Relaxed structures from a DFT study of Cu on Zn's site next to a vacancy of Zn in ZnO (P63mc)

They can include metastable forms and reference structures, such as a clean host or a free molecule. Learned potentials proposed many of the starting structures, and made any amorphous part.

A periodic cell (CuO150Zn148, net moment 3 μB), relaxed in HSE06:
299
Lattice="16.2469 0 0 -8.1234 14.0702 0 0 0 15.663" pbc="T T T"
O 3.229 1.855 1.916
O 6.501 1.887 1.939
O -3.262 13.133 1.941
O 0.074 1.808 1.995
O 9.751 1.877 1.977
O 13.017 1.871 1.984
O -1.605 4.664 1.989
O 1.628 4.675 1.969
O 4.882 4.686 1.962
O 8.132 4.696 1.978
O 11.382 4.691 1.983
O -3.247 7.506 1.985
O -0.001 7.497 1.986
O 3.25 7.497 1.986
O 6.504 7.508 1.985
O 9.752 7.512 1.985
O -4.887 10.347 1.983
O -1.632 10.323 1.979
O 1.62 10.317 1.984
O 4.872 10.315 1.984
O 8.131 10.339 1.985
O -0.01 13.136 1.977
O 3.244 13.132 1.981
O 6.493 13.127 1.983
O -6.52 13.23 1.992
Zn 3.266 3.717 2.481
Cu 1.65 0.948 2.633
Zn 4.883 0.94 2.63
Zn 8.108 0.946 2.61
Zn 11.371 0.938 2.605
Zn 14.617 0.916 2.623
Zn 0.016 3.743 2.608
Zn 6.513 3.741 2.596
Zn 9.752 3.749 2.605
Zn 12.996 3.746 2.611
Zn -1.626 6.558 2.606
Zn 1.624 6.561 2.598
Zn 4.881 6.564 2.597
Zn 8.13 6.567 2.609
Zn 11.374 6.567 2.609
Zn -3.256 9.39 2.604
Zn -0.01 9.384 2.605
Zn 3.244 9.379 2.607
Zn 6.503 9.387 2.605
Zn 9.749 9.385 2.614
Zn -4.856 12.217 2.613
Zn -1.642 12.209 2.613
Zn 1.61 12.199 2.607
Zn 4.861 12.19 2.611
Zn 8.108 12.203 2.626
O 1.399 0.82 4.435
O 4.993 0.883 4.518
O 3.25 4.018 4.482
O 8.147 0.944 4.586
O 11.369 0.934 4.588
O 14.583 0.931 4.594
O -0.009 3.734 4.586
O 12.995 3.749 4.594
O 6.52 3.758 4.581
O 9.761 3.754 4.589
O -1.623 6.556 4.591
O 1.622 6.554 4.589
O 4.873 6.563 4.588
O 8.126 6.567 4.594
O 11.375 6.566 4.593
O -3.255 9.375 4.588
O -0.003 9.372 4.589
O 3.243 9.372 4.593
O 6.491 9.375 4.59
O 9.747 9.378 4.596
O -4.889 12.192 4.582
O -1.632 12.175 4.589
O 1.615 12.192 4.59
O 4.863 12.188 4.593
O 8.103 12.17 4.595
Zn -0.044 1.865 5.241
Zn 6.464 1.857 5.211
Zn 9.746 1.875 5.219
Zn 12.974 1.875 5.23
Zn -1.641 4.686 5.226
Zn 8.143 4.686 5.22
Zn 11.374 4.693 5.223
Zn -3.249 7.505 5.218
Zn -0.008 7.51 5.22
Zn 3.248 7.503 5.222
Zn 6.506 7.508 5.219
Zn 9.752 7.504 5.222
Zn -4.872 10.324 5.219
Zn -1.631 10.321 5.216
Zn 1.616 10.321 5.215
Zn 4.867 10.315 5.219
Zn 8.118 10.304 5.226
Zn -6.504 13.108 5.229
Zn -0.025 13.142 5.202
Zn 3.236 13.131 5.216
Zn 6.488 13.124 5.224
Zn -3.268 13.191 5.208
Zn 1.534 4.714 5.273
Zn 4.974 4.715 5.262
O -0.018 1.872 7.201
O 6.512 1.883 7.202
O 9.754 1.879 7.205
O 12.993 1.877 7.212
O -1.621 4.686 7.207
O 1.612 4.702 7.217
O 4.88 4.705 7.211
O 8.125 4.694 7.204
O 11.376 4.692 7.207
O -3.247 7.502 7.203
O -0.001 7.502 7.202
O 3.246 7.504 7.204
O 6.497 7.506 7.202
O 9.749 7.505 7.206
O -4.878 10.32 7.203
O -1.626 10.311 7.202
O 1.622 10.315 7.201
O 4.871 10.315 7.204
O 8.119 10.314 7.209
O -6.514 13.13 7.194
O -3.252 13.124 7.199
O -0.001 13.13 7.194
O 3.247 13.131 7.203
O 6.491 13.128 7.207
O 3.232 1.895 7.413
Zn 8.12 0.937 7.816
Zn 11.368 0.935 7.833
Zn 14.613 0.931 7.839
Zn 1.644 0.951 7.816
Zn 4.843 0.959 7.769
Zn -0.001 3.739 7.849
Zn 3.251 3.737 7.83
Zn 6.502 3.741 7.834
Zn 9.748 3.751 7.829
Zn 12.997 3.751 7.836
Zn -1.625 6.564 7.832
Zn 1.623 6.575 7.847
Zn 4.873 6.575 7.843
Zn 8.123 6.567 7.829
Zn 11.374 6.568 7.831
Zn -3.253 9.383 7.826
Zn -0.004 9.381 7.828
Zn 3.245 9.382 7.83
Zn 6.496 9.38 7.834
Zn 9.749 9.383 7.831
Zn -4.874 12.207 7.82
Zn -1.632 12.199 7.813
Zn 1.617 12.195 7.82
Zn 4.867 12.191 7.831
Zn 8.118 12.193 7.832
O 1.594 0.924 9.839
O 4.897 0.927 9.814
O 8.135 0.937 9.806
O 11.374 0.936 9.818
O 14.612 0.936 9.822
O -0.005 3.754 9.828
O 3.248 3.793 9.845
O 6.504 3.761 9.818
O 9.752 3.755 9.815
O 12.998 3.753 9.822
O -1.626 6.566 9.818
O 1.619 6.575 9.827
O 4.877 6.579 9.823
O 8.125 6.571 9.815
O 11.374 6.567 9.817
O -3.252 9.377 9.814
O -0.001 9.378 9.814
O 3.248 9.381 9.816
O 6.497 9.382 9.819
O 9.746 9.38 9.818
O -4.88 12.189 9.809
O -1.621 12.186 9.805
O 1.626 12.191 9.809
O 4.871 12.193 9.818
O 8.115 12.188 9.817
Zn 3.253 1.878 10.348
Zn -0.007 1.873 10.444
Zn 6.501 1.872 10.416
Zn 9.748 1.877 10.434
Zn 12.993 1.876 10.445
Zn -1.628 4.692 10.448
Zn 4.88 4.698 10.442
Zn 8.128 4.693 10.436
Zn 11.373 4.692 10.441
Zn -3.25 7.506 10.441
Zn -0.006 7.509 10.446
Zn 3.249 7.507 10.445
Zn 6.504 7.508 10.444
Zn 9.75 7.506 10.44
Zn -4.874 10.32 10.436
Zn -1.627 10.319 10.432
Zn 1.621 10.32 10.437
Zn 4.871 10.318 10.441
Zn 8.123 10.317 10.442
Zn -6.502 13.127 10.433
Zn -3.249 13.134 10.415
Zn -0.003 13.133 10.423
Zn 3.245 13.131 10.437
Zn 6.496 13.13 10.443
Zn 1.621 4.695 10.452
O -0.01 1.88 12.436
O 3.253 1.882 12.381
O 6.512 1.881 12.409
O 9.754 1.879 12.421
O 12.998 1.876 12.434
O -1.626 4.692 12.436
O 1.616 4.696 12.443
O 4.883 4.701 12.432
O 8.133 4.697 12.422
O 11.376 4.693 12.428
O -3.249 7.505 12.429
O -0.003 7.506 12.433
O 3.249 7.508 12.432
O 6.503 7.51 12.431
O 9.751 7.507 12.427
O -4.874 10.316 12.425
O -1.625 10.315 12.421
O 1.623 10.318 12.425
O 4.873 10.318 12.429
O 8.123 10.32 12.431
O -6.502 13.123 12.426
O -3.25 13.123 12.411
O 0.002 13.131 12.412
O 3.248 13.132 12.426
O 6.497 13.131 12.433
Zn 1.637 0.943 12.993
Zn 4.877 0.941 12.992
Zn 8.127 0.936 13.034
Zn 11.37 0.936 13.049
Zn 3.255 3.747 13.015
Zn 6.508 3.752 13.032
Zn 9.751 3.752 13.047
Zn 4.877 6.573 13.049
Zn -3.249 9.383 13.048
Zn -0.002 9.385 13.05
Zn 9.749 9.382 13.049
Zn -4.871 12.194 13.039
Zn -1.623 12.195 13.032
Zn 1.62 12.196 13.046
Zn 4.869 12.194 13.049
Zn 14.619 0.936 13.054
Zn -0.004 3.752 13.053
Zn 12.995 3.752 13.052
Zn -1.626 6.569 13.055
Zn 1.624 6.573 13.051
Zn 8.127 6.568 13.05
Zn 11.373 6.568 13.05
Zn 3.246 9.384 13.051
Zn 6.498 9.384 13.053
Zn 8.123 12.195 13.051
O 1.634 0.942 14.993
O 4.886 0.936 14.986
O 8.132 0.935 15.019
O 11.378 0.937 15.037
O 14.631 0.938 15.05
O 3.256 3.758 15.019
O 6.51 3.757 15.019
O 9.754 3.752 15.034
O 13 3.751 15.041
O -1.625 6.562 15.045
O 1.624 6.57 15.041
O 4.878 6.577 15.038
O 8.127 6.57 15.037
O 11.375 6.568 15.038
O -3.252 9.383 15.038
O -0.003 9.381 15.038
O 3.247 9.382 15.039
O 6.501 9.387 15.041
O 9.749 9.383 15.038
O -4.885 12.201 15.035
O -1.622 12.193 15.019
O 1.623 12.194 15.033
O 4.872 12.195 15.037
O 8.129 12.203 15.047
O 0 3.739 15.053
Zn 0.022 1.858 15.628
Zn 3.27 1.867 15.588
Zn 6.504 1.874 15.629
Zn 1.629 4.692 15.631
Zn 4.891 4.695 15.627
Zn -3.243 13.139 15.631
Zn -6.496 13.155 15.626
Zn 9.747 1.874 15.656
Zn 12.997 1.875 15.659
Zn -1.627 4.688 15.66
Zn 8.13 4.691 15.655
Zn 11.373 4.691 15.659
Zn -3.25 7.508 15.66
Zn -0.002 7.509 15.661
Zn 3.251 7.508 15.659
Zn 6.505 7.509 15.659
Zn 9.751 7.507 15.66
Zn -4.874 10.325 15.656
Zn -1.626 10.326 15.659
Zn 1.621 10.322 15.661
Zn 4.871 10.319 15.661
Zn 8.127 10.322 15.659
Zn -0.004 13.135 15.656
Zn 3.244 13.131 15.659
Zn 6.493 13.128 15.66

A periodic cell (CuO150Zn148, charge -1, net moment 2 μB), relaxed in HSE06:
299
Lattice="16.2469 0 0 -8.1234 14.0702 0 0 0 15.663" pbc="T T T"
Zn -0.021 1.849 0.005
Zn 3.257 1.862 0.019
Zn 6.508 1.882 0.007
Zn 9.761 1.873 0.004
Zn 13.017 1.857 0.008
Zn -1.621 4.681 -0.001
Zn 1.625 4.686 0.009
Zn 4.872 4.692 0.002
Zn 8.127 4.704 0.004
Zn 11.378 4.694 0.001
Zn -3.256 7.513 -0.001
Zn -0.001 7.504 0.003
Zn 3.251 7.506 0.003
Zn 6.5 7.533 0.007
Zn 9.741 7.532 0.008
Zn -4.909 10.315 0.004
Zn -1.629 10.321 0.009
Zn 1.626 10.32 0.002
Zn 8.111 10.339 0.024
Cu -6.543 13.107 0.032
Zn -3.259 13.147 0.018
Zn 0 13.13 0.001
Zn 3.274 13.119 0.007
Zn 6.511 13.112 0.024
O -6.252 13.277 1.822
O 8.13 10.13 1.899
O 6.338 13.233 1.899
O 0.014 1.887 1.975
O 3.271 1.907 1.988
O 6.506 1.881 1.989
O 9.754 1.878 1.987
O 12.993 1.91 1.982
O -1.617 4.697 1.983
O 1.624 4.694 1.99
O 4.875 4.69 1.983
O 8.128 4.695 1.987
O 11.378 4.694 1.983
O -3.24 7.509 1.983
O -0.001 7.504 1.987
O 3.238 7.5 1.986
O 6.477 7.483 1.981
O 9.775 7.484 1.982
O -4.859 10.327 1.975
O -1.623 10.316 1.99
O 1.615 10.312 1.986
O 4.854 10.307 1.971
O -3.214 13.137 1.988
O -0.001 13.134 1.983
O 3.219 13.125 1.981
Zn 4.879 0.942 2.614
Zn 8.134 0.939 2.609
Zn 11.398 0.926 2.592
Zn 14.631 0.902 2.603
Zn 1.63 0.968 2.62
Zn -0.002 3.751 2.614
Zn 3.254 3.77 2.62
Zn 6.504 3.762 2.609
Zn 9.754 3.756 2.604
Zn 13 3.758 2.612
Zn -1.624 6.567 2.613
Zn 1.621 6.568 2.616
Zn 4.871 6.571 2.61
Zn 8.125 6.595 2.592
Zn 11.379 6.567 2.612
Zn -3.253 9.38 2.614
Zn -0.001 9.377 2.616
Zn 3.252 9.383 2.608
Zn 6.523 9.419 2.592
Zn 9.721 9.407 2.603
Zn -4.847 12.185 2.62
Zn -1.609 12.191 2.62
Zn 1.626 12.19 2.61
Zn 4.919 12.197 2.592
O 4.88 0.942 4.6
O 8.123 0.939 4.597
O 11.371 0.942 4.588
O 1.64 0.952 4.588
O 14.619 0.961 4.595
O 0.003 3.754 4.6
O 3.25 3.758 4.605
O 6.499 3.753 4.597
O 9.75 3.754 4.594
O 12.999 3.763 4.6
O -1.624 6.568 4.6
O 1.62 6.565 4.603
O 4.866 6.559 4.599
O 8.125 6.564 4.588
O 11.382 6.563 4.6
O -3.248 9.383 4.6
O -0.004 9.378 4.603
O 3.241 9.376 4.597
O 6.486 9.366 4.59
O 9.766 9.367 4.595
O -4.856 12.202 4.587
O -1.62 12.194 4.604
O 1.614 12.192 4.599
O 4.854 12.192 4.59
O 8.134 12.201 4.938
Zn -0.001 1.865 5.216
Zn 3.256 1.88 5.226
Zn 6.504 1.88 5.223
Zn 9.753 1.877 5.212
Zn 12.998 1.877 5.209
Zn -1.623 4.689 5.222
Zn 1.624 4.689 5.227
Zn 4.877 4.692 5.225
Zn 8.126 4.695 5.212
Zn 11.373 4.691 5.22
Zn -3.25 7.508 5.222
Zn -0.001 7.504 5.226
Zn 3.25 7.506 5.219
Zn 6.498 7.506 5.204
Zn 9.749 7.505 5.209
Zn -4.885 10.324 5.216
Zn -1.627 10.319 5.226
Zn 1.625 10.319 5.219
Zn 4.882 10.323 5.202
Zn 8.121 10.327 5.167
Zn -6.5 13.132 5.211
Zn -3.243 13.137 5.226
Zn 0.002 13.135 5.225
Zn 3.25 13.132 5.204
Zn 6.505 13.127 5.167
O 0.004 1.885 7.206
O 3.259 1.887 7.212
O 6.5 1.877 7.212
O 9.744 1.879 7.202
O 12.989 1.89 7.202
O -1.623 4.694 7.211
O 1.625 4.692 7.215
O 4.874 4.687 7.213
O 8.123 4.686 7.202
O 11.371 4.69 7.208
O -3.246 7.504 7.211
O -0.002 7.504 7.213
O 3.244 7.499 7.208
O 6.491 7.487 7.197
O 9.755 7.491 7.202
O -4.865 10.318 7.206
O -1.624 10.319 7.215
O 1.617 10.317 7.208
O 4.862 10.312 7.197
O 8.124 10.267 7.217
O -3.236 13.136 7.212
O -0.004 13.135 7.213
O 3.23 13.136 7.197
O -6.451 13.16 7.24
O 6.454 13.159 7.217
Zn 8.117 12.191 7.67
Zn 1.628 0.948 7.832
Zn 4.874 0.939 7.836
Zn 8.126 0.94 7.831
Zn 11.373 0.937 7.817
Zn 14.617 0.943 7.815
Zn -0.001 3.752 7.833
Zn 3.25 3.756 7.838
Zn 6.501 3.754 7.831
Zn 9.747 3.752 7.827
Zn 12.996 3.755 7.829
Zn -1.626 6.566 7.837
Zn 1.623 6.567 7.835
Zn 4.871 6.565 7.827
Zn 8.123 6.568 7.817
Zn 11.374 6.565 7.829
Zn -3.25 9.38 7.833
Zn -0.001 9.38 7.835
Zn 3.247 9.379 7.821
Zn 6.493 9.373 7.806
Zn 9.749 9.375 7.815
Zn -4.864 12.193 7.832
Zn -1.622 12.194 7.838
Zn 1.622 12.193 7.827
Zn 4.864 12.194 7.806
O 8.118 12.192 9.731
O 4.875 0.939 9.828
O 8.123 0.939 9.821
O 11.368 0.94 9.807
O 1.626 0.952 9.823
O 14.621 0.952 9.81
O -0.001 3.756 9.822
O 3.249 3.751 9.828
O 6.499 3.752 9.821
O 9.747 3.752 9.817
O 12.996 3.757 9.817
O -1.626 6.566 9.825
O 1.621 6.564 9.823
O 4.868 6.561 9.816
O 8.122 6.562 9.807
O 11.376 6.564 9.817
O -3.247 9.378 9.822
O -0.004 9.379 9.823
O 3.237 9.374 9.809
O 6.485 9.368 9.799
O 9.759 9.373 9.81
O -4.862 12.19 9.823
O -1.626 12.196 9.828
O 1.616 12.193 9.816
O 4.856 12.189 9.799
Zn -0.004 1.876 10.437
Zn 3.248 1.875 10.45
Zn 6.501 1.878 10.444
Zn 9.75 1.877 10.441
Zn 12.993 1.875 10.43
Zn -1.628 4.689 10.445
Zn 1.623 4.69 10.446
Zn 4.875 4.691 10.446
Zn 8.125 4.693 10.441
Zn 11.371 4.69 10.443
Zn -3.253 7.503 10.445
Zn -0.001 7.504 10.447
Zn 3.249 7.504 10.441
Zn 6.498 7.503 10.429
Zn 9.745 7.502 10.43
Zn -4.876 10.316 10.437
Zn -1.626 10.318 10.446
Zn 1.624 10.319 10.441
Zn 4.869 10.316 10.416
Zn 8.117 10.328 10.37
Zn -6.521 13.12 10.369
Zn -3.251 13.133 10.449
Zn 0.001 13.134 10.446
Zn 3.247 13.133 10.429
Zn 6.504 13.122 10.37
O 0.01 1.87 12.43
O 3.241 1.867 12.444
O 6.498 1.876 12.432
O 9.748 1.877 12.428
O 12.993 1.877 12.414
O -1.623 4.687 12.433
O 1.623 4.688 12.433
O 4.87 4.685 12.433
O 8.124 4.69 12.428
O 11.373 4.691 12.429
O -3.251 7.508 12.433
O -0.003 7.503 12.433
O 3.246 7.501 12.427
O 6.496 7.495 12.413
O 9.746 7.5 12.414
O -4.875 10.33 12.43
O -1.628 10.319 12.433
O 1.62 10.318 12.427
O 4.863 10.313 12.398
O 8.117 10.313 12.365
O -6.512 13.126 12.37
O -3.262 13.131 12.444
O -0.007 13.132 12.433
O 3.24 13.136 12.413
O 6.49 13.13 12.366
Zn 1.618 0.904 13.02
Zn 14.616 0.921 13.023
Zn 3.252 9.382 13.05
Zn 6.497 9.383 13.02
Zn 9.729 9.384 13.022
Zn -4.907 12.206 13.02
Zn 4.875 12.192 13.02
Zn 8.104 12.183 12.986
Zn 4.877 0.94 13.058
Zn 8.127 0.939 13.056
Zn 11.376 0.934 13.054
Zn -0.001 3.744 13.054
Zn 3.246 3.75 13.056
Zn 12.995 3.745 13.055
Zn 6.501 3.756 13.056
Zn 9.749 3.753 13.056
Zn -1.629 6.565 13.056
Zn 1.625 6.566 13.056
Zn 4.876 6.569 13.054
Zn 8.121 6.572 13.054
Zn 11.365 6.569 13.055
Zn -3.257 9.384 13.054
Zn -0.001 9.381 13.056
Zn -1.629 12.194 13.056
Zn 1.628 12.195 13.054
O 1.64 0.835 15.045
O 4.877 0.94 15.042
O 8.126 0.938 15.04
O 11.38 0.933 15.035
O 14.634 0.936 14.992
O 0.012 3.725 15.041
O 3.241 3.73 15.042
O 13.002 3.747 15.036
O 6.5 3.755 15.04
O 9.749 3.753 15.04
O -1.628 6.565 15.041
O 1.621 6.559 15.041
O 4.872 6.564 15.036
O 8.122 6.576 15.035
O 11.371 6.573 15.036
O -3.268 9.406 15.041
O -0.009 9.382 15.041
O 3.241 9.376 15.032
O 6.488 9.388 14.989
O 9.752 9.392 14.992
O -1.649 12.199 15.042
O 1.621 12.194 15.036
O 4.875 12.182 14.989
O 8.154 12.212 14.958
O -4.957 12.26 15.044
Zn 4.88 10.322 15.656

A periodic cell (CuO150Zn148, charge -2, net moment 1 μB), relaxed in HSE06:
299
Lattice="16.2469 0 0 -8.1234 14.0702 0 0 0 15.663" pbc="T T T"
Zn 3.2 1.831 0.02
Zn 6.478 1.864 0.01
Zn 9.748 1.869 0.008
Zn 13.012 1.858 0.011
Zn -1.63 4.685 0.004
Zn 1.623 4.68 0.005
Zn 4.864 4.684 0.004
Zn 8.117 4.695 0.008
Zn 11.369 4.689 0.005
Zn -3.257 7.503 0.004
Zn -0.001 7.504 0.003
Zn 3.254 7.506 0.004
Zn 6.501 7.532 0.008
Zn 9.739 7.527 0.011
Zn -1.635 10.323 0.005
Zn 1.628 10.322 0.004
Zn 8.123 10.345 0.007
Zn -3.313 13.113 0.02
Zn -0.011 13.127 0.004
Zn 3.274 13.121 0.008
Zn 6.521 13.119 0.007
Cu -6.633 13.055 0.127
O 8.135 10.123 1.886
O 6.335 13.241 1.886
O -6.146 13.337 1.859
O 0.002 1.908 1.984
O 3.286 1.946 1.993
O 6.505 1.88 1.993
O 9.751 1.877 1.991
O 12.986 1.913 1.986
O -1.624 4.703 1.99
O 1.622 4.708 1.992
O 4.883 4.706 1.988
O 8.125 4.693 1.991
O 11.373 4.691 1.989
O -3.238 7.499 1.99
O 0.001 7.505 1.989
O 3.242 7.506 1.989
O 6.481 7.486 1.983
O 9.774 7.477 1.986
O -4.846 10.304 1.984
O -1.611 10.308 1.992
O 1.623 10.312 1.989
O 4.86 10.311 1.971
O -3.171 13.13 1.993
O 0.018 13.133 1.988
O 3.224 13.127 1.983
Zn 4.856 0.928 2.592
Zn 8.126 0.937 2.607
Zn 11.396 0.926 2.593
Zn 14.64 0.908 2.592
Zn 1.63 0.964 2.601
Zn 0 3.759 2.613
Zn 3.257 3.784 2.617
Zn 6.498 3.755 2.607
Zn 9.749 3.753 2.607
Zn 12.999 3.759 2.614
Zn -1.621 6.569 2.617
Zn 1.625 6.574 2.617
Zn 4.875 6.578 2.613
Zn 8.124 6.593 2.593
Zn 11.379 6.565 2.614
Zn -3.244 9.377 2.613
Zn 0.007 9.377 2.617
Zn 3.26 9.387 2.609
Zn 6.532 9.423 2.585
Zn 9.73 9.412 2.592
Zn -4.849 12.187 2.601
Zn -1.594 12.185 2.617
Zn 1.635 12.19 2.613
Zn 4.927 12.202 2.585
O 4.881 0.943 4.593
O 8.125 0.939 4.6
O 11.37 0.942 4.591
O 1.637 0.968 4.594
O 14.616 0.963 4.591
O 0.002 3.765 4.604
O 3.253 3.771 4.608
O 6.5 3.754 4.6
O 9.748 3.753 4.599
O 12.997 3.764 4.604
O -1.62 6.569 4.606
O 1.624 6.572 4.606
O 4.869 6.565 4.603
O 8.125 6.562 4.591
O 11.383 6.56 4.604
O -3.238 9.376 4.604
O 0.004 9.378 4.606
O 3.247 9.379 4.6
O 6.49 9.368 4.587
O 9.767 9.363 4.591
O -4.842 12.191 4.594
O -1.606 12.189 4.608
O 1.621 12.191 4.603
O 4.858 12.194 4.587
O 8.134 12.201 4.968
Zn 0 1.87 5.206
Zn 3.258 1.884 5.21
Zn 6.499 1.876 5.216
Zn 9.751 1.876 5.214
Zn 12.998 1.878 5.207
Zn -1.624 4.691 5.224
Zn 1.625 4.693 5.226
Zn 4.88 4.695 5.226
Zn 8.124 4.694 5.214
Zn 11.371 4.69 5.223
Zn -3.249 7.506 5.224
Zn 0.002 7.506 5.229
Zn 3.253 7.509 5.222
Zn 6.502 7.51 5.205
Zn 9.75 7.505 5.207
Zn -4.88 10.323 5.206
Zn -1.622 10.318 5.226
Zn 1.63 10.32 5.222
Zn 4.889 10.327 5.2
Zn 8.129 10.325 5.164
Zn -6.489 13.139 5.169
Zn -3.239 13.136 5.21
Zn 0.007 13.136 5.226
Zn 3.256 13.133 5.205
Zn 6.507 13.134 5.164
O 0.001 1.89 7.2
O 3.264 1.893 7.202
O 6.501 1.878 7.208
O 9.743 1.878 7.206
O 12.985 1.891 7.2
O -1.626 4.696 7.213
O 1.626 4.696 7.215
O 4.877 4.69 7.215
O 8.122 4.686 7.206
O 11.369 4.689 7.212
O -3.245 7.501 7.213
O 0 7.505 7.218
O 3.246 7.502 7.211
O 6.493 7.488 7.198
O 9.755 7.487 7.2
O -4.862 10.312 7.2
O -1.619 10.317 7.215
O 1.62 10.317 7.211
O 4.864 10.313 7.196
O 8.125 10.263 7.215
O -3.228 13.137 7.202
O 0.001 13.136 7.215
O 3.232 13.136 7.198
O -6.445 13.164 7.217
O 6.451 13.162 7.215
Zn 8.127 12.197 7.643
Zn 1.63 0.948 7.811
Zn 4.872 0.937 7.828
Zn 8.122 0.94 7.834
Zn 11.373 0.938 7.819
Zn 14.619 0.946 7.81
Zn 0 3.753 7.83
Zn 3.251 3.755 7.836
Zn 6.5 3.751 7.834
Zn 9.746 3.751 7.832
Zn 12.996 3.755 7.831
Zn -1.624 6.567 7.84
Zn 1.625 6.567 7.84
Zn 4.873 6.566 7.831
Zn 8.123 6.568 7.819
Zn 11.374 6.564 7.831
Zn -3.249 9.381 7.83
Zn 0.001 9.381 7.84
Zn 3.25 9.381 7.825
Zn 6.497 9.375 7.807
Zn 9.753 9.374 7.81
Zn -4.863 12.195 7.811
Zn -1.622 12.195 7.836
Zn 1.624 12.195 7.831
Zn 4.868 12.196 7.807
O 8.123 12.194 9.714
O 4.872 0.937 9.817
O 8.119 0.938 9.822
O 11.365 0.941 9.808
O 1.625 0.953 9.8
O 14.618 0.955 9.801
O 6.496 3.749 9.822
O -0.002 3.76 9.816
O 3.248 3.752 9.823
O 9.745 3.751 9.82
O 12.994 3.757 9.818
O -1.625 6.566 9.826
O 1.622 6.565 9.826
O 4.869 6.56 9.818
O 8.121 6.559 9.808
O 11.375 6.562 9.818
O -3.244 9.375 9.817
O -0.003 9.379 9.826
O 3.238 9.374 9.812
O 6.485 9.368 9.798
O 9.76 9.369 9.801
O -4.861 12.188 9.8
O -1.626 12.194 9.823
O 1.616 12.193 9.818
O 4.856 12.189 9.798
Zn 0.001 1.874 10.431
Zn 3.242 1.869 10.449
Zn 9.746 1.874 10.446
Zn 12.995 1.874 10.433
Zn -1.627 4.687 10.448
Zn 1.623 4.686 10.45
Zn 8.12 4.69 10.446
Zn 11.37 4.689 10.447
Zn -3.254 7.505 10.448
Zn 3.25 7.504 10.446
Zn 6.499 7.503 10.433
Zn 9.744 7.504 10.433
Zn -4.876 10.321 10.431
Zn -1.629 10.32 10.45
Zn 1.624 10.319 10.446
Zn 4.872 10.318 10.42
Zn 8.123 10.335 10.362
Zn -6.513 13.124 10.368
Zn -3.259 13.13 10.449
Zn 3.248 13.133 10.433
Zn 6.512 13.124 10.362
Zn 6.491 1.872 10.45
Zn 4.871 4.687 10.45
Zn -0.002 7.504 10.452
Zn -0.005 13.132 10.45
O -0.001 1.877 12.409
O 3.239 1.868 12.429
O 6.488 1.87 12.435
O 9.741 1.874 12.431
O 12.986 1.878 12.414
O -1.628 4.688 12.431
O 1.622 4.688 12.433
O 4.867 4.685 12.434
O 8.117 4.686 12.431
O 11.368 4.688 12.431
O -3.253 7.503 12.431
O -0.002 7.503 12.436
O 3.247 7.502 12.43
O 6.496 7.494 12.414
O 9.743 7.494 12.414
O -4.874 10.318 12.409
O -1.629 10.317 12.433
O 1.621 10.318 12.43
O 4.865 10.314 12.399
O 8.12 10.31 12.353
O -6.501 13.132 12.354
O -3.262 13.128 12.429
O -0.009 13.129 12.434
O 3.239 13.135 12.414
O 6.489 13.134 12.353
Zn 14.621 0.924 13.023
Zn 6.505 9.388 13.02
Zn 9.735 9.387 13.023
Zn 4.883 12.197 13.02
Zn 8.121 12.193 12.972
Zn 1.609 0.906 13.067
Zn 4.857 0.929 13.069
Zn 8.115 0.935 13.062
Zn 11.373 0.934 13.058
Zn -0.003 3.738 13.059
Zn 3.242 3.736 13.067
Zn 6.492 3.747 13.062
Zn 9.743 3.75 13.061
Zn 12.995 3.744 13.059
Zn -1.63 6.564 13.06
Zn 1.625 6.562 13.061
Zn 4.876 6.566 13.059
Zn 8.12 6.569 13.058
Zn 11.364 6.568 13.059
Zn -3.264 9.386 13.059
Zn -0.004 9.383 13.061
Zn 3.254 9.384 13.055
Zn -4.91 12.198 13.067
Zn -1.643 12.196 13.067
Zn 1.624 12.197 13.059
O 8.117 12.191 14.923
O 1.586 0.928 15.026
O 4.857 0.929 15.048
O 8.116 0.938 15.044
O 11.37 0.935 15.038
O 14.616 0.949 14.989
O 3.243 3.738 15.045
O 6.494 3.746 15.044
O 9.742 3.749 15.043
O -0.006 3.759 15.04
O 12.992 3.75 15.039
O -1.627 6.566 15.043
O 1.624 6.564 15.044
O 4.873 6.563 15.039
O 8.119 6.566 15.038
O 11.368 6.563 15.039
O -3.248 9.372 15.04
O -0.002 9.381 15.044
O 3.244 9.378 15.035
O 6.486 9.38 14.987
O 9.754 9.37 14.989
O -4.903 12.166 15.026
O -1.64 12.197 15.045
O 1.621 12.196 15.039
O 4.866 12.184 14.987
Zn -0.013 1.859 15.661
Zn -4.896 10.316 15.661
Zn 4.888 10.327 15.652
